Relaxed structures: Ge0.96875Sn0.03125/Si0.46875Ge0.4375Sn0.09375 on Ge(001)

Each layer is strained to the substrate's lattice, and an alloy is one quasirandom cell.

A superlattice of the two layers (Ge69Si21Sn6), relaxed in r2SCAN:
96
Lattice="7.9903 0 0 0 7.9903 0 0 0 33.9259" pbc="T T T"
Ge 7.982 0.016 0.644
Ge 7.986 3.981 0.67
Ge 4.001 4.099 0.788
Ge 4.007 7.887 0.828
Ge 1.971 4.015 2.145
Ge 1.956 7.974 2.115
Ge 6.021 4.027 2.155
Ge 6.036 7.962 2.162
Ge 1.991 1.976 3.52
Ge 6 2 3.55
Ge 1.956 6.019 3.557
Ge 6.035 5.993 3.608
Ge 0.018 1.98 4.963
Ge 3.978 1.978 4.951
Ge 0.023 6.011 5.027
Ge 3.974 6.016 4.952
Ge 3.909 3.997 6.326
Ge 0.001 0.015 6.442
Ge 3.994 0.002 6.418
Ge 0.088 3.981 6.353
Ge 2.001 3.993 7.835
Sn 5.99 3.994 7.845
Ge 2.002 0.008 7.852
Ge 5.989 0.006 7.863
Ge 1.997 2.004 9.271
Ge 1.994 5.992 9.267
Ge 5.994 1.918 9.358
Ge 5.997 6.077 9.354
Ge 0.021 1.98 10.735
Ge 3.974 1.995 10.711
Ge 0.02 6.015 10.737
Ge 3.976 6.002 10.715
Ge 3.967 0.01 12.108
Ge 0 3.995 12.14
Ge 3.992 3.992 12.13
Ge 0.024 0.004 12.18
Ge 5.951 0.012 13.523
Ge 2.037 0.007 13.566
Ge 2.002 3.992 13.565
Ge 5.985 3.988 13.56
Ge 5.947 6.013 14.938
Ge 2.02 1.986 14.985
Ge 5.964 1.981 14.982
Ge 2.035 6.007 14.963
Ge 7.977 6.107 16.266
Ge 0 1.893 16.35
Ge 4 5.987 16.449
Ge 3.988 2.004 16.463
Si 7.988 7.952 17.75
Sn 0.013 4.042 17.783
Si 3.978 4.002 17.849
Si 3.997 7.984 17.812
Ge 1.976 7.932 19.147
Si 2.091 4.052 19.246
Ge 6.016 7.969 19.153
Ge 5.899 4.01 19.271
Ge 1.903 2.01 20.483
Ge 6.087 1.969 20.592
Si 2.019 5.981 20.614
Ge 5.97 6.015 20.663
Si 0.047 2.002 21.971
Sn 3.947 1.961 22.028
Ge 0.043 5.977 22.012
Ge 3.949 6.026 22.07
Ge 0.069 0.042 23.387
Ge 0.035 3.939 23.423
Ge 3.965 4.058 23.533
Si 3.932 7.917 23.502
Ge 5.971 0.072 24.719
Si 6.015 3.906 24.776
Si 1.978 3.994 24.904
Si 2.023 7.983 24.857
Si 2.015 1.971 26.203
Ge 5.966 1.995 26.222
Si 1.982 6.013 26.196
Sn 6.014 5.982 26.23
Si 0.037 1.889 27.513
Si 3.945 1.998 27.624
Si 0.14 6.118 27.595
Ge 3.865 5.981 27.701
Si 0.042 0.013 28.945
Si 3.961 0.039 28.992
Si 3.922 3.947 29.034
Sn 0.065 3.997 28.971
Ge 6.014 7.984 30.291
Ge 1.984 0.001 30.386
Ge 5.896 3.999 30.389
Si 2.091 4.002 30.504
Ge 6.087 1.977 31.738
Ge 1.913 2.004 31.806
Si 2.022 5.993 31.79
Ge 5.969 6.011 31.778
Si 7.976 2.006 33.2
Ge 0.023 5.985 33.154
Ge 3.972 6.021 33.217
Sn 4.02 1.972 33.272
